Relaxed point defects in Al3BN4 (Cm)

Each is one defect in a periodic cell, named by the atoms that it adds and removes. Nearby atoms may have rearranged, and its site needn't be the most stable one. Unless it was free, the lattice is the bulk crystal's, which may come from another functional.

N in place of one Al atom (Al35B12N49, charge -6), loosely relaxed in r2SCAN:
96
Lattice="4.7979 0 -9.1598 2.399 8.9784 -4.5799 10.8348 0 0.0013" pbc="T T T"
Al 7.281 8.934 -13.645
N 9.776 8.903 -13.005
N 15.014 7.974 -12.242
N 6.801 6.028 -11.989
N 12.128 7.547 -11.951
Al 16.698 7.586 -11.583
Al 11.207 6.043 -11.528
Al 10.902 8.913 -11.504
Al 8.476 6.114 -11.208
Al 13.829 4.506 -11.102
Al 13.705 7.586 -11.019
N 9.272 7.7 -10.772
N 13.923 2.999 -9.95
N 13.872 6.009 -9.967
N 8.383 4.538 -9.943
N 5.82 1.447 -9.731
N 11.15 2.999 -9.656
N 5.754 4.475 -9.692
N 5.776 7.409 -9.674
N 11.227 5.946 -9.627
N 8.456 7.242 -9.559
B 7.232 1.079 -9.259
Al 4.859 2.951 -9.156
Al 10.143 4.512 -9.227
Al 15.571 5.938 -9.205
Al 10.299 7.511 -9.16
Al 15.632 8.949 -9.205
Al 10.134 1.507 -9.142
B 7.142 7.077 -9.086
B 12.614 2.994 -8.874
B 7.189 4.504 -8.85
B 12.62 0.078 -8.767
B 12.59 5.867 -8.806
N 12.664 1.634 -7.951
N 12.704 4.375 -8.002
N 7.215 5.987 -7.994
N 7.214 3.356 -7.808
N 12.656 7.01 -7.771
N 9.823 4.545 -7.46
N 4.454 0.011 -7.377
N 9.674 1.492 -7.375
N 4.405 2.971 -7.401
N 4.422 5.928 -7.435
N 4.449 8.897 -7.435
N 9.853 7.576 -7.345
Al 14.35 1.439 -6.99
Al 8.82 3.075 -6.996
Al 14.296 4.458 -6.974
Al 8.88 6.057 -7.049
Al 14.267 7.405 -7.023
Al 5.999 5.946 -6.551
Al 11.334 1.519 -6.546
Al 5.975 2.992 -6.462
Al 11.399 4.508 -6.542
Al 11.428 7.468 -6.427
N 6.183 7.459 -5.533
N 11.527 3.004 -5.442
N 5.999 4.522 -5.367
N 11.488 5.958 -5.363
N 11.411 0.102 -5.282
N 11.463 8.971 -5.266
N 6.077 1.633 -5.23
N 3.362 7.445 -5.182
N 3.428 1.441 -5.09
N 8.757 3.075 -5.113
N 3.345 4.49 -5.108
N 8.766 5.966 -5.145
N 8.857 0.117 -5.002
B 10.194 3.662 -4.758
B 10.195 5.329 -4.749
Al 2.427 2.965 -4.623
Al 7.708 4.53 -4.62
Al 13.207 5.986 -4.614
Al 7.853 7.497 -4.554
B 4.911 1.186 -4.502
Al 7.795 1.572 -4.541
B 4.834 7.483 -4.474
B 10.193 0.379 -4.383
B 4.818 4.639 -4.279
N 4.898 6.079 -3.585
N 4.942 0.403 -3.25
N 10.312 4.483 -3.342
N 4.857 3.559 -3.153
N 10.293 1.095 -3.139
N 1.976 2.962 -2.861
N 7.47 1.616 -2.756
N 7.45 4.577 -2.825
Al 11.922 1.418 -2.435
Al 6.457 3.101 -2.382
Al 11.927 4.502 -2.403
Al 6.533 0.116 -2.343
Al 3.672 0.013 -2.019
Al 3.572 3.104 -1.951
Al 9.03 1.446 -1.843
N 3.64 1.54 -0.889
N 6.379 0.051 -0.457

N in place of one Al atom (Al35B12N49, charge +3, atomic moments summing to 0.7 μB), loosely relaxed in r2SCAN:
96
Lattice="4.7979 0 -9.1598 2.399 8.9784 -4.5799 10.8348 0 0.0013" pbc="T T T"
B 15.183 8.728 -13.008
N 9.859 8.766 -12.575
N 15.15 7.296 -12.518
N 6.829 5.986 -12.026
N 12.353 7.498 -12.017
Al 11.396 6.004 -11.597
Al 16.816 7.527 -11.624
Al 13.815 4.493 -11.156
Al 8.417 6.06 -11.172
Al 13.906 7.566 -11.044
N 8.408 7.608 -10.065
N 13.891 3.01 -9.954
N 8.433 4.56 -10.008
N 13.846 6.01 -9.985
N 8.529 1.428 -9.86
N 11.183 6.035 -9.758
N 5.79 7.588 -9.776
N 13.815 8.968 -9.752
N 11.271 3.065 -9.703
N 5.769 4.538 -9.691
N 5.726 1.242 -9.529
Al 10.357 1.53 -9.167
Al 4.835 2.969 -9.163
Al 10.199 4.525 -9.21
Al 15.61 6.068 -9.16
Al 10.157 7.515 -9.241
N 4.993 0.088 -9.112
B 12.641 3.372 -9.078
B 7.187 4.83 -9.088
B 12.581 6.29 -9.136
B 7.175 7.856 -9.135
B 7.401 1.253 -8.726
B 12.562 8.878 -8.749
N 12.608 7.333 -8.056
N 12.723 4.177 -7.876
N 7.215 8.591 -7.904
N 7.255 5.534 -7.848
N 4.648 0.032 -7.724
N 7.315 2.298 -7.634
N 12.797 0.806 -7.45
N 9.833 4.412 -7.458
N 9.784 7.411 -7.504
N 10.017 1.483 -7.396
N 4.45 3.017 -7.411
N 4.34 6.089 -7.377
Al 8.844 8.929 -7.182
Al 14.397 1.494 -6.971
Al 8.938 2.895 -6.998
Al 14.319 4.502 -6.999
Al 8.893 5.903 -7.026
Al 14.174 7.615 -7.043
Al 9.058 0.021 -6.929
Al 6.193 0.171 -6.596
Al 11.423 4.46 -6.59
Al 5.996 6.012 -6.59
Al 6.027 2.993 -6.512
Al 11.335 7.523 -6.542
Al 6.035 8.943 -6.504
Al 11.465 1.449 -6.318
N 11.414 5.98 -5.457
N 5.999 4.558 -5.376
N 6.149 7.455 -5.356
N 5.994 1.577 -5.284
N 11.479 3.069 -5.289
N 10.482 8.946 -5.307
N 13.531 7.888 -5.223
N 8.757 0.026 -5.097
N 3.413 1.611 -5.092
N 8.868 3.077 -5.088
N 3.382 4.681 -5.085
N 8.818 5.977 -5.134
Al 2.415 0.092 -4.561
Al 7.864 1.565 -4.589
Al 7.774 4.537 -4.629
B 4.792 4.923 -4.563
Al 13.083 6.129 -4.641
Al 7.939 7.485 -4.637
Al 2.43 3.095 -4.493
B 10.227 3.436 -4.531
B 4.771 1.867 -4.41
B 10.228 5.986 -4.4
B 5.301 7.473 -4.134
N 4.943 6.102 -3.48
N 10.3 4.538 -3.448
N 4.773 2.746 -3.219
N 10.152 0.834 -2.921
N 7.369 1.498 -2.874
N 7.409 4.464 -2.865
N 2.065 0.005 -2.791
N 1.896 2.911 -2.729
Al 6.439 2.972 -2.444
Al 11.906 4.5 -2.416
Al 11.806 1.358 -2.324
Al 8.818 1.412 -1.793
Al 3.516 2.913 -1.84
N 6.472 0.012 -0.711

N in place of one Al atom (Al35B12N49, charge +1, atomic moments summing to 0.7 μB), loosely relaxed in r2SCAN:
96
Lattice="4.7979 0 -9.1598 2.399 8.9784 -4.5799 10.8348 0 0.0013" pbc="T T T"
N 15.16 8.034 -12.265
N 9.52 8.451 -12.157
N 6.767 6.017 -12.001
N 12.25 7.465 -11.97
N 7.152 8.869 -11.888
Al 11.298 5.974 -11.561
Al 16.725 7.53 -11.502
Al 11.245 8.907 -11.482
N 8.428 8.56 -11.294
Al 8.387 5.982 -11.17
Al 13.797 4.529 -11.112
Al 13.824 7.576 -11.045
N 8.427 7.58 -10.096
N 8.425 1.585 -9.955
N 13.894 3.033 -9.986
N 8.443 4.555 -9.984
N 13.886 6.026 -9.969
N 5.844 1.583 -9.663
N 11.192 3.002 -9.667
N 5.774 4.542 -9.698
N 11.18 6.001 -9.678
N 5.772 7.53 -9.639
Al 10.213 1.502 -9.169
Al 15.602 3.049 -9.179
Al 10.207 4.5 -9.192
Al 15.614 6.023 -9.172
Al 10.238 7.519 -9.171
B 7.208 1.962 -9.126
B 7.199 4.654 -8.998
B 12.651 3.02 -8.92
B 12.622 6.006 -8.904
B 7.133 7.613 -8.912
B 12.673 0.126 -8.781
N 12.752 1.629 -7.984
N 7.287 3 -8.014
N 12.712 4.494 -7.994
N 7.293 6.003 -8.01
N 12.669 7.388 -7.899
N 7.251 8.918 -7.922
N 9.781 1.424 -7.413
N 4.425 2.978 -7.418
N 9.815 4.463 -7.426
N 4.429 5.983 -7.405
N 9.815 7.479 -7.405
N 4.381 8.977 -7.362
Al 8.899 2.956 -6.992
Al 14.329 4.481 -6.982
Al 8.898 5.972 -7.005
Al 14.296 7.451 -6.968
Al 14.412 1.456 -6.938
Al 8.881 8.97 -6.944
Al 11.422 1.461 -6.553
Al 11.432 4.432 -6.59
Al 6.005 2.948 -6.522
Al 6.008 6.001 -6.51
Al 11.396 7.476 -6.464
Al 5.965 8.97 -6.456
N 11.448 2.957 -5.412
N 6.059 4.487 -5.421
N 11.413 5.896 -5.377
N 11.424 0.052 -5.292
N 6.029 1.611 -5.273
N 6.055 7.478 -5.291
N 3.38 1.49 -5.087
N 8.776 2.951 -5.111
N 3.355 4.468 -5.111
N 8.828 5.905 -5.09
N 3.386 7.415 -5.078
N 8.801 0.032 -5.041
Al 13.194 0.026 -4.562
Al 7.728 1.485 -4.584
Al 13.201 2.981 -4.626
Al 7.758 4.433 -4.606
Al 13.179 5.946 -4.609
Al 7.871 7.47 -4.563
B 10.197 5.544 -4.549
B 10.2 0.117 -4.354
B 4.823 1.56 -4.401
B 10.197 2.884 -4.407
B 4.805 4.455 -4.352
B 4.753 7.253 -4.273
N 10.279 1.529 -3.389
N 4.866 3.044 -3.385
N 10.281 4.478 -3.44
N 4.869 5.851 -3.433
N 7.426 1.477 -2.788
N 1.992 3.014 -2.849
N 7.418 4.477 -2.835
Al 11.904 1.515 -2.418
Al 6.494 2.98 -2.39
Al 11.893 4.51 -2.425
Al 3.604 3.059 -1.997
Al 9.015 1.5 -1.908
N 9.186 0.018 -0.73
N 6.42 0.01 -0.479
Al 0.142 0.003 -0.012

N in place of one Al atom (Al35B12N49, charge +5, atomic moments summing to 0.7 μB), loosely relaxed in r2SCAN:
96
Lattice="4.7979 0 -9.1598 2.399 8.9784 -4.5799 10.8348 0 0.0013" pbc="T T T"
B 15.189 8.738 -13.014
N 9.912 8.802 -12.574
N 15.133 7.318 -12.498
N 6.827 5.973 -12.009
N 12.358 7.483 -12.014
Al 11.388 5.998 -11.585
Al 16.8 7.497 -11.612
Al 13.804 4.514 -11.174
Al 8.418 6.056 -11.163
Al 13.886 7.529 -11.015
N 8.421 7.625 -10.076
N 13.854 3.035 -9.983
N 8.424 4.547 -10.011
N 13.855 5.994 -9.959
N 8.584 1.412 -9.835
N 5.788 7.596 -9.772
N 5.242 1.203 -9.669
N 11.271 3.087 -9.705
N 5.764 4.508 -9.68
N 11.183 6.032 -9.748
Al 10.432 1.531 -9.165
Al 15.579 3.003 -9.156
Al 10.173 4.529 -9.213
Al 15.631 6.054 -9.159
Al 10.17 7.524 -9.242
N 4.981 0.057 -9.121
B 12.632 3.395 -9.123
B 7.184 4.804 -9.087
B 12.582 6.129 -9.069
B 7.178 7.869 -9.14
B 7.746 1.25 -8.586
N 12.738 4.256 -7.924
N 7.262 5.506 -7.851
N 7.203 8.601 -7.912
N 4.628 0.015 -7.759
N 12.617 6.963 -7.819
N 7.344 2.309 -7.677
N 12.807 0.856 -7.501
N 9.854 4.429 -7.455
N 9.775 7.417 -7.514
N 10.028 1.486 -7.402
N 4.442 3.029 -7.4
N 4.394 6.092 -7.373
N 4.446 8.973 -7.336
Al 8.836 8.933 -7.188
Al 14.403 1.505 -6.961
Al 8.969 2.92 -6.987
Al 14.34 4.533 -6.986
Al 8.885 5.902 -7.033
Al 14.195 7.57 -7.03
Al 9.117 0.004 -6.911
Al 6.185 0.172 -6.617
Al 11.439 4.489 -6.589
Al 6.033 6.008 -6.58
Al 6.038 3.01 -6.535
Al 11.27 7.453 -6.5
Al 6.043 8.934 -6.496
Al 11.501 1.479 -6.355
N 5.997 4.56 -5.37
N 11.405 5.967 -5.4
N 6.179 7.462 -5.35
N 5.98 1.585 -5.318
N 11.489 3.078 -5.3
N 10.525 8.927 -5.318
N 11.389 0.014 -5.177
N 13.506 7.894 -5.203
N 8.783 0.069 -5.096
N 3.404 1.606 -5.091
N 8.866 3.078 -5.088
N 3.388 4.691 -5.079
N 8.827 5.976 -5.135
Al 7.803 1.594 -4.603
B 10.229 3.459 -4.55
Al 7.769 4.546 -4.628
B 4.797 4.952 -4.572
Al 13.077 6.105 -4.617
Al 7.969 7.484 -4.631
Al 2.429 0.092 -4.532
Al 2.444 3.098 -4.48
B 10.123 0.247 -4.359
B 4.76 1.871 -4.415
B 10.219 5.974 -4.374
B 5.356 7.482 -4.129
N 4.941 6.137 -3.489
N 10.299 4.531 -3.446
N 4.756 2.726 -3.217
N 10.127 0.822 -3.021
N 7.36 1.503 -2.88
N 7.398 4.468 -2.87
N 1.877 2.891 -2.72
Al 6.424 2.979 -2.453
Al 11.775 1.349 -2.374
Al 11.903 4.488 -2.4
Al 8.803 1.416 -1.803
Al 3.507 2.9 -1.828
N 6.515 0.007 -0.71

N in place of one Al atom (Al35B12N49, charge -1, atomic moments summing to 0.8 μB), loosely relaxed in r2SCAN:
96
Lattice="4.7979 0 -9.1598 2.399 8.9784 -4.5799 10.8348 0 0.0013" pbc="T T T"
Al 7.423 8.905 -13.574
B 15.056 8.855 -13.37
N 9.738 8.924 -12.871
N 15.087 7.304 -12.567
N 6.813 5.931 -12.031
N 12.199 7.575 -12.028
N 6.978 8.821 -11.752
Al 11.29 6.052 -11.626
Al 16.665 7.365 -11.536
Al 8.411 6.004 -11.185
Al 13.794 7.576 -11.16
Al 13.841 4.514 -11.136
N 7.758 8.795 -10.557
N 13.796 6.058 -10.002
N 8.283 7.542 -10.037
N 13.917 3.045 -9.935
N 8.421 4.616 -9.878
N 13.784 8.977 -9.88
N 5.866 1.439 -9.692
N 11.256 3.085 -9.662
N 5.735 4.503 -9.697
N 11.166 6.112 -9.728
N 5.693 7.415 -9.669
B 7.284 1.073 -9.233
Al 10.3 1.526 -9.158
Al 10.21 4.572 -9.198
Al 15.534 5.944 -9.194
Al 10.122 7.603 -9.224
Al 15.565 8.94 -9.215
Al 4.908 2.957 -9.133
B 12.567 6.372 -9.14
B 12.652 3.334 -9.047
B 7.126 7.39 -8.859
B 7.217 4.626 -8.794
N 7.333 8.833 -8.069
N 7.271 6.092 -7.988
N 12.675 7.372 -8.014
N 12.744 4.121 -7.839
N 12.659 0.936 -7.684
N 7.24 3.487 -7.74
N 9.766 1.574 -7.417
N 4.444 2.842 -7.389
N 9.895 4.567 -7.424
N 4.38 5.891 -7.427
N 9.863 7.533 -7.43
N 4.443 8.912 -7.435
Al 8.763 0.068 -7.049
Al 14.285 1.372 -6.974
Al 8.872 3.115 -7.002
Al 14.352 4.357 -6.95
Al 8.916 6.033 -6.989
Al 14.312 7.423 -7.023
Al 5.99 5.946 -6.551
Al 6.072 8.952 -6.643
Al 11.343 1.457 -6.459
Al 11.474 4.463 -6.545
Al 11.455 7.513 -6.497
Al 5.998 3.029 -6.429
N 6.101 7.461 -5.506
N 11.476 5.981 -5.42
N 11.48 3.008 -5.329
N 6.005 4.558 -5.31
N 6.167 1.707 -5.167
N 3.377 7.418 -5.171
N 11.549 8.92 -5.179
N 8.75 0.058 -5.126
N 3.438 1.38 -5.112
N 8.868 3.102 -5.079
N 3.377 4.468 -5.086
N 8.798 6.019 -5.12
N 8.817 8.975 -5.096
B 4.96 0.839 -4.824
Al 7.766 4.552 -4.626
Al 13.213 5.951 -4.647
Al 7.785 7.513 -4.644
Al 7.9 1.578 -4.505
Al 2.531 2.924 -4.539
B 10.244 3.371 -4.518
B 10.226 6.018 -4.38
B 4.853 7.488 -4.432
B 10.174 0.021 -4.28
B 4.805 4.607 -4.235
N 10.327 4.491 -3.436
N 4.886 6.181 -3.446
N 10.214 1.081 -3.156
N 4.829 3.573 -3.093
N 1.988 2.91 -2.803
N 7.471 4.564 -2.845
N 7.423 1.56 -2.732
Al 6.511 0.03 -2.398
Al 11.872 1.39 -2.426
Al 6.465 3.098 -2.42
Al 11.934 4.438 -2.406
Al 3.561 3.107 -1.861
Al 8.997 1.421 -1.777
N 3.736 1.489 -0.887

N in place of one Al atom (Al35B12N49, charge -3, atomic moments summing to 0.7 μB), loosely relaxed in r2SCAN:
96
Lattice="4.7979 0 -9.1598 2.399 8.9784 -4.5799 10.8348 0 0.0013" pbc="T T T"
B 15.057 8.952 -13.488
N 9.5 8.781 -12.792
N 15.146 7.583 -12.594
N 6.868 6.003 -11.99
N 12.255 7.38 -12.011
N 6.854 8.963 -11.964
Al 11.307 5.983 -11.59
Al 16.743 7.482 -11.569
Al 13.806 7.448 -11.218
Al 8.53 8.966 -11.178
Al 8.448 5.965 -11.113
Al 13.801 4.52 -11.039
N 8.494 7.477 -9.991
N 13.865 8.884 -9.965
N 13.888 3.014 -9.871
N 8.514 4.505 -9.933
N 13.842 6.018 -9.906
N 5.772 1.48 -9.71
N 5.81 4.508 -9.665
N 11.232 5.98 -9.652
N 5.783 7.466 -9.681
N 11.207 2.94 -9.643
N 11.262 8.92 -9.496
Al 4.826 2.978 -9.164
Al 15.62 5.973 -9.187
Al 10.204 7.479 -9.186
B 12.59 8.609 -9.163
Al 15.612 8.946 -9.194
Al 10.185 1.434 -9.133
Al 10.286 4.45 -9.116
B 12.616 6.247 -9.089
B 7.222 1.176 -8.945
B 7.25 4.667 -8.922
B 7.237 7.485 -8.935
B 12.633 2.917 -8.799
N 12.727 1.369 -7.963
N 7.304 6.089 -8.012
N 12.724 7.395 -8.04
N 7.296 8.926 -7.978
N 7.266 2.189 -7.763
N 7.294 3.623 -7.759
N 12.688 4.072 -7.734
N 9.865 1.564 -7.421
N 4.506 2.932 -7.375
N 9.851 4.493 -7.36
N 4.416 5.898 -7.418
N 9.846 7.453 -7.402
N 4.378 8.973 -7.43
Al 14.343 1.459 -6.972
Al 14.32 4.381 -6.95
Al 14.337 7.422 -7.029
Al 8.925 8.952 -6.952
Al 8.96 2.958 -6.897
Al 8.916 5.978 -6.945
Al 6.004 8.939 -6.566
Al 11.37 1.401 -6.546
Al 6.02 5.909 -6.526
Al 11.434 7.449 -6.509
Al 6.041 2.935 -6.396
Al 11.409 4.373 -6.425
N 6.038 7.434 -5.459
N 11.501 5.944 -5.37
N 11.54 8.96 -5.401
N 6.077 1.42 -5.302
N 11.456 2.862 -5.281
N 6.074 4.457 -5.299
N 3.333 7.39 -5.204
N 3.39 1.453 -5.079
N 3.407 4.435 -5.07
N 8.789 5.991 -5.088
N 8.801 8.947 -5.097
N 8.842 2.939 -5.023
Al 7.866 1.409 -4.577
Al 2.421 2.947 -4.556
Al 13.238 5.933 -4.605
Al 7.751 7.486 -4.566
Al 2.486 8.932 -4.574
Al 7.877 4.477 -4.524
B 4.788 7.517 -4.451
B 10.23 2.637 -4.389
B 4.839 1.415 -4.31
B 4.828 4.504 -4.308
B 10.222 6.058 -4.241
N 4.882 5.858 -3.381
N 4.886 2.887 -3.325
N 10.306 1.853 -3.18
N 10.278 4.958 -3.159
N 7.456 1.463 -2.8
N 2.041 3.045 -2.793
N 7.424 4.426 -2.775
Al 11.926 1.547 -2.385
Al 6.504 2.934 -2.353
Al 11.898 4.549 -2.394
Al 9.029 1.54 -1.872
Al 3.618 2.971 -1.885
N 3.662 1.414 -0.832

N in place of one Al atom (Al35B12N49, charge -5, atomic moments summing to 0.6 μB), loosely relaxed in r2SCAN:
96
Lattice="4.7979 0 -9.1598 2.399 8.9784 -4.5799 10.8348 0 0.0013" pbc="T T T"
B 15.075 8.939 -13.492
N 9.493 8.773 -12.783
N 15.152 7.569 -12.612
N 12.26 7.366 -12.051
N 6.866 6.003 -11.989
N 6.858 8.964 -11.958
Al 11.302 5.989 -11.596
Al 16.739 7.484 -11.564
Al 13.792 7.469 -11.22
Al 8.446 5.966 -11.099
Al 13.807 4.53 -11.03
N 8.46 7.488 -9.99
N 13.903 8.894 -9.996
N 13.89 3.013 -9.86
N 8.518 4.51 -9.92
N 13.876 6.041 -9.94
N 5.769 1.483 -9.71
N 5.802 4.52 -9.676
N 11.205 6.001 -9.683
N 5.78 7.474 -9.675
N 11.22 2.933 -9.648
N 11.225 8.912 -9.527
B 12.572 8.444 -9.276
Al 4.841 2.986 -9.154
Al 15.604 5.977 -9.195
B 12.606 6.502 -9.236
Al 10.175 7.485 -9.209
Al 15.601 8.952 -9.195
Al 10.202 1.429 -9.115
Al 10.319 4.456 -9.109
B 7.213 1.2 -8.888
B 7.228 4.675 -8.88
B 7.224 7.495 -8.931
B 12.646 2.878 -8.774
N 12.759 1.326 -7.984
N 7.297 6.123 -8.012
N 12.727 7.425 -7.983
N 7.291 8.937 -7.965
N 7.268 2.152 -7.688
N 7.266 3.734 -7.692
N 12.692 3.945 -7.659
N 9.936 1.577 -7.413
N 4.501 2.932 -7.373
N 9.865 4.473 -7.367
N 4.407 5.89 -7.419
N 9.842 7.44 -7.412
N 4.38 8.975 -7.424
Al 14.346 1.464 -6.97
Al 8.882 2.906 -6.975
Al 8.92 5.947 -6.965
Al 14.33 7.421 -7.022
Al 8.932 8.946 -6.961
Al 14.308 4.366 -6.947
Al 6.143 0.016 -6.589
Al 11.412 1.422 -6.54
Al 6.02 5.882 -6.535
Al 11.442 7.438 -6.527
Al 5.999 8.948 -6.55
Al 6.062 2.935 -6.439
Al 11.395 4.335 -6.421
N 6.033 7.425 -5.468
N 11.503 5.931 -5.377
N 11.549 8.948 -5.409
N 6.065 1.434 -5.281
N 6.058 4.45 -5.281
N 11.458 2.864 -5.243
N 3.343 7.385 -5.192
N 3.391 1.457 -5.071
N 3.406 4.436 -5.059
N 8.787 5.978 -5.106
N 8.805 8.937 -5.111
N 8.843 2.933 -5.041
Al 7.876 1.406 -4.583
Al 13.233 5.932 -4.607
Al 7.759 7.475 -4.595
Al 2.498 8.933 -4.57
Al 2.417 2.949 -4.548
Al 7.878 4.46 -4.536
B 10.219 2.634 -4.384
B 4.788 7.515 -4.446
B 4.842 1.422 -4.301
B 4.827 4.509 -4.302
B 10.227 6.055 -4.245
N 4.874 5.861 -3.376
N 4.884 2.889 -3.303
N 10.297 1.894 -3.153
N 10.28 4.948 -3.174
N 7.459 1.462 -2.798
N 2.05 3.043 -2.78
N 7.43 4.428 -2.778
Al 11.915 1.549 -2.384
Al 11.891 4.546 -2.396
Al 6.511 2.935 -2.35
Al 9.032 1.543 -1.865
Al 3.621 2.974 -1.857
N 3.669 1.419 -0.809

N in place of one Al atom (Al35B12N49, charge -7, atomic moments summing to 0.4 μB), loosely relaxed in r2SCAN:
96
Lattice="4.7979 0 -9.1598 2.399 8.9784 -4.5799 10.8348 0 0.0013" pbc="T T T"
Al 7.291 8.935 -13.648
N 9.769 8.885 -13.041
N 15.006 7.981 -12.242
N 6.806 6.037 -11.993
N 12.108 7.576 -11.948
Al 16.69 7.587 -11.584
Al 11.202 6.068 -11.521
Al 8.483 6.123 -11.211
Al 13.83 4.514 -11.104
Al 13.681 7.606 -11.018
N 9.279 7.707 -10.774
N 13.929 3 -9.961
N 8.386 4.561 -9.953
N 13.861 6.017 -9.966
N 5.821 1.455 -9.73
N 11.167 3 -9.677
N 5.747 4.495 -9.704
N 5.767 7.416 -9.675
N 11.222 5.938 -9.615
N 8.449 7.266 -9.567
B 7.232 1.075 -9.264
Al 10.163 1.511 -9.154
Al 4.873 2.961 -9.154
Al 10.142 4.496 -9.216
Al 15.563 5.946 -9.209
Al 10.3 7.509 -9.165
Al 15.61 8.94 -9.19
B 7.141 7.099 -9.082
B 12.627 2.99 -8.881
B 7.192 4.536 -8.864
B 12.624 0.084 -8.774
B 12.589 5.865 -8.799
N 12.692 1.633 -7.957
N 12.709 4.365 -8.002
N 7.218 6 -8.002
N 7.202 3.394 -7.854
N 12.663 6.987 -7.75
N 9.799 4.502 -7.451
N 4.455 0.005 -7.381
N 9.751 1.491 -7.402
N 4.418 2.964 -7.4
N 4.429 5.92 -7.435
N 4.447 8.888 -7.416
N 9.85 7.556 -7.348
Al 14.366 1.438 -6.977
Al 8.756 2.976 -6.972
Al 14.306 4.448 -6.971
Al 8.882 6.031 -7.044
Al 14.268 7.394 -7.016
Al 8.454 0.047 -6.904
Al 6.012 5.922 -6.555
Al 6.061 8.975 -6.567
Al 11.362 1.525 -6.547
Al 6.018 2.931 -6.476
Al 11.382 4.497 -6.543
Al 11.426 7.469 -6.431
N 6.189 7.435 -5.532
N 11.537 3.01 -5.43
N 6.014 4.499 -5.372
N 11.49 5.96 -5.367
N 11.418 0.107 -5.275
N 11.468 8.976 -5.275
N 5.97 1.656 -5.159
N 3.361 7.435 -5.181
N 3.38 1.433 -5.075
N 8.794 3.09 -5.075
N 3.35 4.484 -5.106
N 8.772 5.971 -5.138
N 8.884 0.082 -4.963
Al 7.758 1.556 -4.665
B 10.2 3.674 -4.747
B 10.201 5.338 -4.746
Al 2.418 2.97 -4.612
Al 7.722 4.526 -4.616
Al 13.207 5.98 -4.62
B 4.842 1.188 -4.455
B 4.841 7.471 -4.478
Al 7.854 7.505 -4.544
B 10.195 0.382 -4.371
B 4.829 4.628 -4.281
N 4.9 6.073 -3.591
N 10.323 4.509 -3.331
N 4.91 0.375 -3.226
N 10.315 1.102 -3.131
N 4.858 3.564 -3.144
N 7.471 1.608 -2.81
N 1.982 2.97 -2.845
N 7.449 4.596 -2.823
Al 6.534 0.113 -2.37
Al 11.931 1.421 -2.427
Al 6.471 3.096 -2.409
Al 11.931 4.515 -2.402
Al 9.021 1.449 -1.875
Al 3.581 3.113 -1.941
N 3.647 1.547 -0.882
N 6.391 0.051 -0.476

N in place of one B atom (Al36B11N49, charge +2), loosely relaxed in r2SCAN:
96
Lattice="4.7979 0 -9.1598 2.399 8.9784 -4.5799 10.8348 0 0.0013" pbc="T T T"
Al 7.303 8.969 -13.666
N 9.707 6.459 -12.361
N 15.083 6.859 -12.265
N 6.887 5.875 -12.002
N 12.304 7.588 -11.974
N 6.797 8.828 -11.951
Al 11.304 6.125 -11.544
Al 16.702 7.296 -11.545
Al 13.856 4.633 -11.194
Al 8.449 5.994 -11.12
Al 13.843 7.431 -11.039
Al 8.387 8.91 -11.038
N 13.827 3.114 -9.979
N 8.458 4.478 -9.985
N 8.446 1.559 -9.914
N 13.806 5.995 -9.865
N 8.402 7.413 -9.862
N 13.915 8.925 -9.899
N 5.738 1.509 -9.686
N 11.229 3.103 -9.693
N 5.757 4.459 -9.693
N 11.188 6.041 -9.645
N 5.819 7.366 -9.632
Al 10.172 1.628 -9.17
Al 15.593 2.993 -9.195
B 12.603 3.48 -9.162
Al 10.159 4.567 -9.18
Al 15.573 5.931 -9.154
N 12.635 0.413 -9.057
B 7.182 7.056 -9.066
Al 10.186 7.506 -9.134
Al 4.86 8.903 -9.123
B 7.19 4.414 -8.959
B 7.206 1.552 -8.897
B 12.586 6.086 -8.928
B 12.612 8.961 -8.881
N 7.239 0.153 -7.966
N 7.259 3.019 -7.996
N 12.674 4.467 -7.995
N 7.261 5.924 -7.989
N 12.726 1.021 -7.926
N 12.65 7.498 -7.91
N 9.833 1.536 -7.413
N 4.358 2.904 -7.433
N 9.816 4.523 -7.413
N 4.386 5.95 -7.38
N 9.777 7.546 -7.355
N 4.43 8.929 -7.373
Al 8.871 0.037 -6.991
Al 8.882 3.029 -6.984
Al 14.302 4.437 -7.008
Al 8.878 6.008 -6.966
Al 14.401 1.366 -6.914
Al 14.304 7.463 -6.949
Al 5.991 2.931 -6.573
Al 11.4 4.476 -6.524
Al 5.974 6.007 -6.489
Al 11.361 7.459 -6.463
Al 11.337 1.396 -6.438
N 6.045 1.469 -5.378
N 11.481 2.95 -5.428
N 6.02 4.429 -5.415
N 11.519 5.96 -5.362
N 6.162 7.524 -5.365
N 8.783 0.004 -5.093
N 3.372 1.441 -5.082
N 8.785 2.998 -5.115
N 3.404 4.392 -5.127
N 8.807 5.969 -5.095
N 3.392 7.476 -5.082
Al 7.808 1.51 -4.62
Al 13.191 2.922 -4.61
B 4.79 4.125 -4.563
Al 7.784 4.495 -4.614
Al 2.468 5.941 -4.594
Al 7.901 7.476 -4.553
B 10.214 3 -4.384
B 4.812 1.481 -4.274
B 10.246 5.845 -4.247
B 4.833 7.566 -4.237
N 4.882 3.088 -3.455
N 10.31 4.297 -3.458
N 10.299 1.404 -3.382
N 4.871 0.419 -3.172
N 7.458 1.593 -2.841
N 2.008 2.929 -2.847
N 7.414 4.601 -2.845
Al 6.497 3.084 -2.457
Al 6.497 0.116 -2.446
Al 11.92 1.441 -2.4
Al 11.922 4.431 -2.425
Al 9.035 1.634 -2.002
Al 3.592 2.997 -1.98
Al 3.605 0.063 -1.884
N 8.962 0.129 -0.696
N 6.578 0.158 -0.453
